Relaxed crystal structures

Cs2MnCl4F2 (I4/mmm), relaxed in r2SCAN+U+rVV10:
{"group": "I4/mmm", "cell": {"a": 6.778, "c": 10.309}, "sites": [["Cs", "4d", 0, 0.5, 0.25], ["Mn", "2a", 0, 0, 0], ["Cl", "8h", 0.2393, 0.2393, 0], ["F", "4e", 0, 0, 0.1758]]}

RbMnCl3 (P63/mmc), relaxed in r2SCAN+U+rVV10:
{"group": "P6_3/mmc", "cell": {"a": 7.116, "c": 17.74}, "sites": [["Rb", "2b", 0, 0, 0.25], ["Rb", "4f", "1/3", "2/3", 0.0863], ["Mn", "2a", 0, 0, 0], ["Mn", "4f", "1/3", "2/3", 0.8387], ["Cl", "6h", 0.5042, 0.0084, 0.25], ["Cl", "12k", 0.8341, 0.6682, 0.0821]]}

MnBrCl (P21212), relaxed in r2SCAN+U+rVV10:
{"group": "P2_12_12", "cell": {"a": 5.997, "b": 6.359, "c": 7.686}, "sites": [["Mn", "2a", 0, 0, 0.1138], ["Mn", "2a", 0, 0, 0.6372], ["Cl", "4c", 0.269, 0.3374, 0.1209], ["Br", "4c", 0.2625, 0.3384, 0.6289]]}

MnClF (Pmn21), relaxed in r2SCAN+U+rVV10:
{"group": "Pmn2_1", "cell": {"a": 3.572, "b": 5.146, "c": 5.432}, "sites": [["Mn", "2a", 0, 0.1825, 0], ["Cl", "2a", 0, 0.6287, 0.2142], ["F", "2a", 0, 0.9061, 0.6988]]}

MgMnCl4 (Fdd2), relaxed in r2SCAN+U+rVV10:
{"group": "Fdd2", "cell": {"a": 11.527, "b": 12.171, "c": 7.437}, "sites": [["Mn", "8a", 0, 0, 0], ["Mg", "8a", 0, 0, 0.4995], ["Cl", "16b", 0.1336, 0.168, 0.996], ["Cl", "16b", 0.134, 0.1665, 0.5029]]}

NiMnCl4 (Fdd2), relaxed in r2SCAN:
{"group": "Fdd2", "cell": {"a": 11.374, "b": 11.916, "c": 7.263}, "sites": [["Mn", "8a", 0, 0, 0], ["Ni", "8a", 0, 0, 0.5007], ["Cl", "16b", 0.1377, 0.1657, 0.9886], ["Cl", "16b", 0.1386, 0.1625, 0.5076]]}

NiMn2Cl6 (Pnnm), relaxed in r2SCAN+U+rVV10:
{"group": "Pnnm", "cell": {"a": 5.704, "b": 6.015, "c": 10.994}, "sites": [["Ni", "2a", 0, 0, 0], ["Mn", "4e", 0, 0, 0.3338], ["Cl", "4g", 0.2588, 0.3268, 0], ["Cl", "8h", 0.2712, 0.338, 0.3397]]}
